Relaxed structures: amorphous Si85Ba15 oxynitride with 52% N

A learned potential made each cell by melting and quenching, and DFT then relaxed it at 0 K.

A cell of the glass, with its volume free (Ba6N32O30Si36), relaxed in r2SCAN+rVV10:
104
Lattice="11.3958 0 0 0 11.3958 0 0 0 11.3958" pbc="T T T"
Ba 2.284 10.742 0.08
O 6.769 0.29 0.17
Si 10.366 1.988 0.223
O 2.983 8.035 0.294
O 8.539 8.904 0.42
N 8.838 6.302 0.464
N 0.181 5.219 1.325
Ba 3.82 3.429 1.404
Si 5.938 0.738 1.479
Si 8.445 7.647 1.467
Si 10.029 5.796 1.55
N 4.241 0.673 1.678
O 9.975 2.161 1.831
Si 3.43 7.99 1.818
O 6.557 2.124 2.127
O 4.213 9.355 2.201
N 9.928 7.436 2.277
O 9.185 4.668 2.416
N 4.206 6.555 2.457
N 7.064 7.475 2.54
O 6.18 4.605 2.621
O 1.371 10.462 2.637
O 6.232 10.945 2.639
Si 0.669 4.887 2.89
Si 5.816 6.216 2.857
N 2.111 7.792 2.944
Si 4.523 10.813 2.853
Si 9.691 3.255 3.02
Si 6.663 3.193 3.322
N 2.279 4.761 3.309
Si 1.301 9.165 3.528
Si 2.806 6.33 3.626
N 11.234 3.459 3.826
Si 10.319 7.369 3.898
N 8.225 2.996 4.053
N 11.264 5.975 4.075
Ba 2.127 1.734 4.275
Si 7.216 7.589 4.308
N 11.248 8.715 4.44
N 4.127 11.089 4.447
N 5.955 6.446 4.521
O 5.585 2.842 4.577
N 8.811 7.137 4.736
Ba 7.045 0.101 4.998
Si 11.144 4.644 5.136
O 1.931 9.596 5.162
O 2.8 6.651 5.269
O 6.653 8.726 5.406
Si 8.167 3.678 5.686
Si 3.339 10.462 5.784
N 9.674 4.437 5.912
Si 8.913 6.006 6.013
Si 0.564 8.952 5.961
Si 5.901 5.791 6.053
N 7.461 5.189 6.232
Si 5.493 2.941 6.288
N 0.755 5.095 6.398
O 4.205 9.269 6.495
N 7.211 2.52 6.575
N 4.916 4.508 6.587
Si 1.856 6.394 6.592
N 2.554 0.12 6.797
N 2.076 2.777 6.775
Si 5.64 8.606 6.794
O 8.609 11.013 6.878
O 4.619 1.858 7.118
O 9.621 6.947 7.114
O 11.114 9.777 7.088
N 5.329 6.931 7.227
N 1.098 7.834 7.155
Si 2.971 1.567 7.509
Si 1.5 4.109 7.562
O 6.436 9.678 7.758
Si 4.338 5.536 7.887
N 2.629 5.567 7.905
Si 7.698 10.698 8.136
Ba 11.254 0.65 8.205
Si 7.676 2.347 8.24
O 9.311 2.689 8.368
Si 0.294 8.843 8.423
Si 9.459 6.873 8.697
N 7.323 0.852 8.922
N 0.468 3.64 8.945
O 6.889 3.559 8.919
O 2.47 1.657 9.147
Si 10.161 3.786 9.316
O 4.742 5.001 9.346
N 9.392 5.292 9.304
O 1.097 9.834 9.35
N 10.426 8.123 9.378
N 8.013 7.361 9.518
N 8.397 10.203 9.628
Si 1.489 2.676 10.13
Si 5.861 4.04 10.071
Si 8.851 8.706 10.204
Si 7.93 0.266 10.445
Si 8.132 5.877 10.425
Ba 1.563 6.219 10.641
O 9.867 3.359 10.863
O 2.363 3.791 10.85
O 6.778 5.142 10.851
O 5.313 2.901 10.977
O 9.296 0.867 11.065
N 0.52 1.624 11.05

A cell of the glass, with its volume free (Ba6N30O27Si33), relaxed in r2SCAN+rVV10:
96
Lattice="11.109 0 0 0 11.109 0 0 0 11.109" pbc="T T T"
N 5.432 9.173 0.202
O 4.668 5.035 0.629
O 5.227 2.53 0.721
N 6.874 6.604 0.71
Si 6.813 2.09 0.759
O 9.685 6.233 0.789
Si 8.506 7.309 0.82
Ba 9.899 3.64 1.141
Ba 1.08 6.941 1.17
O 2.816 8.773 1.31
N 2.458 3.115 1.432
Si 5.688 5.871 1.633
Si 4.394 8.673 1.583
Si 3.99 2.397 1.76
O 3.913 0.79 2.067
N 7.782 2.358 2.078
O 8.767 8.363 2.081
N 4.76 7.119 2.332
O 6.408 4.789 2.634
O 4.628 9.631 2.946
Si 2.646 4.016 2.984
O 6.444 0.344 3.098
N 4.212 3.334 3.14
N 2.46 5.647 3.106
Si 4.877 0.072 3.173
N 10.331 10.523 3.156
Si 9.637 8.978 3.375
Ba 1.79 10.015 3.378
Si 7.375 1.648 3.493
O 10.544 2.397 3.519
Si 3.773 6.563 3.699
O 10.894 7.99 3.688
Si 5.542 4.062 3.843
Si 10.238 0.793 4.039
O 1.858 3.192 4.145
N 8.592 0.963 4.539
O 4.363 0.633 4.629
N 6.364 2.656 4.579
O 3.225 7.781 4.602
N 4.956 5.493 4.652
Si 0.5 2.715 4.777
N 8.451 9.101 4.821
N 0.395 1.11 5.339
Si 8.121 10.704 5.47
Si 5.425 1.521 5.63
O 6.075 7.916 5.668
O 11.084 3.89 5.777
N 7.673 6.049 5.846
Si 7.739 7.875 5.836
Si 5.888 6.239 5.858
Ba 1.102 7.331 5.993
N 6.517 0.142 6.071
O 1.523 9.941 6.127
Ba 8.367 3.005 6.492
Ba 4.153 9.581 6.464
Si 1.208 0.302 6.714
N 4.875 2.212 7.003
N 8.757 10.873 7.065
O 10.128 5.719 7.178
O 2.623 0.964 7.277
O 5.203 5.953 7.285
Si 11.047 4.339 7.393
Si 8.516 6.114 7.418
N 8.259 7.815 7.514
Si 7.142 0.06 7.676
O 1.425 4.959 7.796
O 3.292 7.738 7.765
N 0.285 0.435 8.116
Si 4 1.336 8.112
N 10.507 3.137 8.324
O 7.199 1.548 8.391
Si 4.349 6.77 8.434
Si 9.909 10.83 8.353
N 8.036 5.023 8.543
Si 8.293 8.798 8.941
O 9.856 9.326 8.94
N 6.938 9.969 8.878
N 4.591 0.199 9.158
Si 10.924 1.777 9.225
Si 2.173 4.733 9.218
O 5.578 7.322 9.373
O 5.668 4.106 9.485
N 3.492 5.731 9.459
N 9.465 0.846 9.578
Si 7.237 4.193 9.611
N 3.09 3.267 9.776
Si 7.938 1.388 9.868
Si 5.766 10.582 10.164
Si 4.325 4.458 10.27
N 8.048 8.143 10.45
N 7.778 2.973 10.615
O 1.196 4.673 10.568
N 0.596 1.99 10.684
Si 6.363 7.831 10.693
N 6.852 0.618 10.956
Si 1.796 3.044 10.968

A cell of the glass, with its volume free (Ba6N30O29Si34), relaxed in r2SCAN+rVV10:
99
Lattice="11.1834 0 0 0 11.1834 0 0 0 11.1834" pbc="T T T"
O 6.003 1.314 0.308
O 1.906 2.576 0.309
O 6.087 6.113 0.418
Si 1.828 7.245 0.53
N 3.398 6.375 0.746
N 1.911 8.932 0.663
Si 1.118 1.19 0.825
Si 9.1 2.107 0.955
O 8.49 3.779 0.951
O 4.732 4.054 1.064
O 7.004 10.327 1.333
N 10.695 1.733 1.374
Si 4.824 5.736 1.387
O 0.787 6.432 1.476
Si 6.491 0.682 1.725
Ba 9.47 6.391 1.857
N 8.097 1.343 2.181
N 1.549 0.572 2.306
Ba 2.285 4.41 2.489
Ba 3.34 9.998 2.717
N 5.372 0.89 2.911
Si 0.195 1.313 2.933
N 5.016 5.88 3.023
O 7.335 7.563 3.16
Ba 6.979 3.753 3.396
Si 8.566 0.564 3.632
O 0.603 2.792 3.619
N 10.26 0.382 3.873
Si 5.955 6.827 3.959
N 7.646 10.373 4.168
Si 7.256 8.745 4.336
Si 4.777 1.425 4.384
O 9.002 5.702 4.354
O 3.153 1.155 4.505
O 5.611 8.367 4.529
O 5.049 2.975 4.763
N 7.946 1.517 5.014
O 9.933 3.278 5.143
Si 0.381 3.481 5.114
O 0.9 5.041 5.149
O 6.61 5.946 5.233
O 1.217 11.024 5.445
Si 10.808 11.027 5.425
Si 7.039 0.124 5.542
Si 8.263 6.327 5.625
N 5.395 0.377 5.654
N 8.13 8.069 5.68
Si 2.25 1.083 5.889
Si 9.161 2.154 5.993
O 10.204 9.664 6.005
N 1.273 2.465 6.149
O 10.178 0.962 6.471
Si 8.8 9.227 6.717
Si 1.195 5.613 6.842
N 7.729 10.569 6.934
Si 4.616 0.215 7.22
Ba 4.996 3.788 7.243
N 8.743 5.775 7.213
N 1.042 7.211 7.213
N 3.109 0.844 7.271
O 8.741 2.89 7.373
N 2.534 4.658 7.356
N 11.177 4.354 7.533
Si 1.457 3.395 7.614
Si 9.526 4.307 7.799
N 5.137 9.782 7.825
N 5.766 1.015 8.305
O 9.045 8.841 8.27
Si 6.623 10.654 8.257
Si 1.42 7.904 8.669
O 1.463 2.451 8.937
Si 8.448 6.122 8.902
N 2.546 9.242 8.971
Ba 10.262 0.607 9.065
O 6.912 6.543 9.091
Si 4.212 9.283 9.185
N 8.86 4.544 9.393
N 0.238 8.981 9.533
Si 9.828 8.586 9.695
O 4.206 4.889 9.812
N 4.631 7.667 9.792
N 7.033 10.712 9.847
O 9.405 7.027 9.918
Si 5.402 0.739 10.042
N 1.881 6.77 9.962
Si 2.453 1.833 10.078
N 4.132 2.143 10.074
O 6.447 3.638 10.199
Si 3.505 6.357 10.172
O 4.424 10.556 10.303
Si 6.144 7.187 10.366
Si 1.638 9.742 10.388
N 8.741 1.936 10.514
Si 8.074 3.472 10.453
N 1.567 0.331 10.554
Si 4.866 3.594 10.652
O 9.216 9.562 10.893
O 7.094 8.255 11.069
Si 7.569 9.79 11.089

A cell of the glass, with its volume free (Ba6N30O27Si33), relaxed in r2SCAN+rVV10:
96
Lattice="11.1449 0 0 0 11.1449 0 0 0 11.1449" pbc="T T T"
N 6.336 6.846 0.009
O 2.961 0.114 0.227
Si 7.6 7.911 0.186
O 6.596 0.283 0.261
O 8.972 7.001 0.509
Si 3.454 9.881 0.909
Si 5.926 10.077 0.862
N 3.777 6.591 1.063
N 0.05 10.804 1.128
N 8.839 1.467 1.402
Si 0.448 9.096 1.379
N 7.203 9.082 1.438
Ba 4.205 2.258 1.478
Si 10.417 3.935 1.484
N 2.211 8.881 1.511
O 6.576 3.172 1.66
Si 10.495 0.976 1.978
N 0.087 2.523 2.052
N 4.659 10.37 2.07
O 8.903 4.038 2.161
N 0.367 4.937 2.241
Si 7.944 2.666 2.341
Si 2.942 7.452 2.252
N 10.998 8.062 2.631
Si 0.402 6.424 2.999
O 2.634 3.291 3.116
Si 7.535 9.265 3.127
Si 1.037 3.56 3.17
Ba 6.958 5.759 3.202
O 2.015 6.586 3.247
O 4.014 7.99 3.341
O 10.659 0.343 3.457
O 8.449 7.971 3.532
Si 4.636 9.455 3.528
N 8.041 10.781 3.684
O 5.275 1.159 3.882
O 6.138 9.052 3.926
N 7.634 2.305 4.047
Si 10.019 8.011 4.105
Si 6.898 0.77 4.329
N 10.567 6.371 4.417
Si 9.591 11.033 4.57
O 3.844 10.27 4.702
N 0.675 3.883 4.802
N 10.01 9.429 5.113
O 9.102 4.019 5.235
Si 4.679 0.412 5.27
Si 10.543 4.831 5.322
Si 8.553 2.493 5.539
Ba 3.13 4.18 5.505
O 6.657 6.336 5.546
N 9.462 1.092 5.712
N 6.265 0.156 5.808
O 3.764 1.338 6.231
N 9.368 7.303 6.543
Si 7.59 7.074 6.595
N 7.479 8.808 6.706
Si 9.278 9.002 6.654
O 10.564 5.03 6.988
O 7.789 2.508 7.053
Si 6.422 10.101 7.073
O 4.913 9.671 7.379
Si 9.603 6.138 7.719
Si 3.962 1.774 7.838
O 7.923 5.919 7.867
N 3.072 3.165 7.969
N 9.874 9.828 7.955
Ba 10.49 1.572 8.058
O 5.526 1.939 8.17
Si 7.121 1.582 8.33
Ba 2.8 9.07 8.31
N 7.282 10.984 8.308
O 3.351 0.573 8.801
Si 8.593 10.066 9.02
O 0.906 4.215 9.16
N 10.219 6.375 9.298
Si 2.395 3.572 9.413
N 0.894 11.061 9.538
N 7.798 2.131 9.78
O 3.756 6.988 9.794
N 8.316 8.566 9.889
Si 2.234 0.708 10.02
Si 0.166 5.31 10.146
Ba 7.591 4.675 10.257
Si 9.789 7.718 10.339
N 9.268 11.085 10.268
O 2.155 2.28 10.418
O 3.308 4.497 10.426
Si 10.851 10.496 10.596
Si 2.832 6.016 10.868
N 10.984 8.777 10.899
Si 8.118 1 11.007
O 10.274 4.306 11.035
N 1.229 6.241 10.97
Si 4.81 7.444 11.032
N 4.716 9.183 11.041

A cell of the glass, with its volume free (Ba6N30O27Si33), relaxed in r2SCAN+rVV10:
96
Lattice="11.0929 0 0 0 11.0929 0 0 0 11.0929" pbc="T T T"
Ba 7.458 3.471 0.143
Si 1.698 10.154 0.169
Si 10.846 3.126 0.411
O 5.936 5.588 0.369
Si 3.766 7.911 0.564
N 10.071 4.556 0.659
N 3.514 4.201 1.094
N 2.862 9.152 1.23
Si 4.672 5.283 1.448
O 10.723 2.112 1.716
O 4.049 6.776 1.802
N 1.168 10.743 1.772
Ba 9.885 8.882 1.871
Si 0.726 1.125 2.492
O 5.589 4.78 2.731
Si 2.23 9.734 2.692
N 2.073 1.928 3.114
Ba 1.533 4.599 3.062
O 8.148 9.759 3.524
N 8.009 5.458 3.644
O 10.922 0.548 3.749
Si 6.824 4.399 3.66
N 10.51 6.791 3.687
Ba 6.137 7.884 3.771
N 1.554 8.699 3.892
N 3.273 10.515 3.925
Si 3.195 1.133 4
O 6.85 2.837 3.989
Si 9.228 6.142 4.591
Si 0.538 7.556 4.637
O 6.439 0.24 4.679
N 4.373 2.04 4.827
O 10.442 2.987 4.841
N 3.59 4.86 4.945
Si 7.938 10.611 4.867
Si 10.381 1.336 5.03
Si 6.051 1.777 5.018
Si 2.833 9.171 5.082
O 8.851 0.875 5.159
O 8.421 7.431 5.264
N 3.935 7.854 5.28
O 1.551 6.518 5.388
Si 3.194 6.335 5.675
Si 3.661 3.415 5.774
O 2.24 2.552 5.954
O 10.826 8.414 6.025
N 9.742 5.394 6.076
Si 10.166 3.79 6.25
N 8.1 9.77 6.333
O 0.163 1.062 6.379
Si 9.006 8.394 6.447
N 2.198 9.673 6.546
N 6.44 2.203 6.589
Si 1.204 2.144 7.118
N 7.226 5.13 7.168
Si 0.862 9.02 7.239
N 9 2.983 7.305
O 3.31 6.114 7.328
N 4.272 3.566 7.415
N 0.3 3.539 7.481
Si 7.332 3.501 7.462
Si 8.719 5.788 7.54
N 9.032 7.484 7.895
Si 5.347 2.307 7.95
O 10.929 9.916 8.136
Ba 8.324 0.48 8.182
Ba 4.215 8.623 8.152
O 4.543 0.853 8.268
Si 3.945 4.999 8.345
O 1.322 7.801 8.264
N 1.804 1.49 8.568
Si 10.054 3.472 8.601
N 6.617 2.837 8.953
N 9.429 5 9.03
O 5.068 5.956 9.068
Si 3.275 0.973 9.321
O 2.962 4.484 9.52
Si 8.653 7.953 9.544
O 7.209 7.227 9.609
Si 10.674 9.858 9.789
Si 0.694 1.604 9.897
N 10.216 2.396 9.915
Si 1.326 7.442 9.869
N 9.024 9.54 9.965
O 2.947 10.684 10.141
O 0.6 6.043 10.156
O 3.798 2.133 10.345
Si 5.826 6.777 10.278
O 2.835 7.279 10.413
N 0.364 0.094 10.498
Si 10.148 5.639 10.474
N 0.685 8.807 10.64
Si 2.93 3.482 10.82
O 9.395 7.061 10.762
N 5.185 8.188 10.857
N 1.362 2.798 10.997

A cell of the glass, with its volume free (Ba6N32O30Si36), relaxed in r2SCAN+rVV10:
104
Lattice="11.0576 0 0 0 11.0576 0 0 0 11.0576" pbc="T T T"
N 8.728 0.761 0.029
O 0.017 7.145 0.006
Si 9.267 2.379 0.143
O 2.631 7.729 0.327
N 4.024 0.938 0.351
Si 1.083 8.356 0.378
O 5.457 8.144 0.471
O 1.994 2.532 0.797
Si 5.671 1.235 0.952
Si 2.008 4.111 1.031
Si 7.948 10.594 1.04
Si 3.969 8.22 1.236
N 5.81 3.048 1.302
Si 2.814 1.327 1.517
O 9.441 3.128 1.593
N 3.544 9.731 1.77
N 6.667 0.25 1.916
O 3.396 4.421 1.892
O 8.955 9.469 1.864
N 0.73 8.936 1.972
O 0.796 4.529 2.071
Ba 6.558 6.125 2.284
N 1.578 0.502 2.417
Si 4.553 3.367 2.547
O 4.258 7.197 2.457
Si 2.086 9.92 2.487
O 3.803 1.905 2.713
Si 10.442 3.907 2.669
Si 10.325 9.266 2.881
N 9.588 5.164 3.377
O 10.902 2.548 3.516
Si 0.483 1.049 3.679
Ba 2.2 6.458 3.676
Ba 7.599 2.504 3.776
N 10.288 10.796 3.758
N 5.15 3.793 4.037
Ba 5.363 9.828 3.985
O 2.357 9.512 4.098
N 10.581 7.992 4.199
O 6.526 7.6 4.489
Si 9.944 6.286 4.553
N 7.558 0.142 5.071
Si 9.176 10.917 5.148
N 1.339 0.966 5.164
Si 2.104 10.512 5.343
O 7.04 5.188 5.452
Si 4.525 3.875 5.624
O 3.609 5.269 5.615
O 11.015 5.597 5.646
Si 7.227 6.777 5.638
O 8.814 6.858 5.563
Si 10.69 8.746 5.82
N 9.912 1.031 6.148
O 3.598 2.583 6.112
O 9.297 9.528 6.052
O 3.516 10.853 6.067
N 7.901 2.827 6.332
N 0.866 9.845 6.324
O 5.636 1.138 6.435
O 1.911 6.871 6.5
Si 6.898 0.155 6.641
Si 0.392 0.547 6.648
Si 7.196 4.214 6.787
N 4.241 7.786 6.77
O 6.262 9.702 6.844
Si 4.078 1.197 6.854
Si 3.428 6.358 6.861
Si 0.465 6.348 7.013
N 5.503 4.135 7.107
O 10.65 7.709 7.115
Si 8.925 1.92 7.232
O 6.795 7.151 7.285
Si 5.603 8.359 7.442
N 8.126 5.056 8.048
N 7.897 0.603 8.088
N 0.603 0.726 8.282
N 9.884 2.904 8.261
N 3.397 5.354 8.297
N 3.836 0.845 8.451
N 0.684 5.74 8.548
Ba 2.692 9.605 8.65
O 1.588 3.161 8.718
Si 4.825 4.455 8.661
Si 0.258 2.21 8.97
Si 2.008 4.693 9.016
Si 7.204 6.149 8.982
O 5.405 8.67 9.035
Si 8.996 4.082 9.146
Ba 9.713 9.34 9.085
N 6.025 5.138 9.719
Si 7.495 0.509 9.795
Si 4.396 1.557 9.809
N 4.529 3.254 9.813
N 7.686 7.412 9.91
O 9.846 5.036 10.198
Si 0.205 5.788 10.209
N 6.148 1.45 10.291
N 8.018 3.3 10.341
Si 6.477 8.511 10.284
O 0.851 9.445 10.311
O 10.776 2.355 10.542
Si 6.211 3.426 10.565
N 7.301 9.979 10.552
N 1.658 4.977 10.688
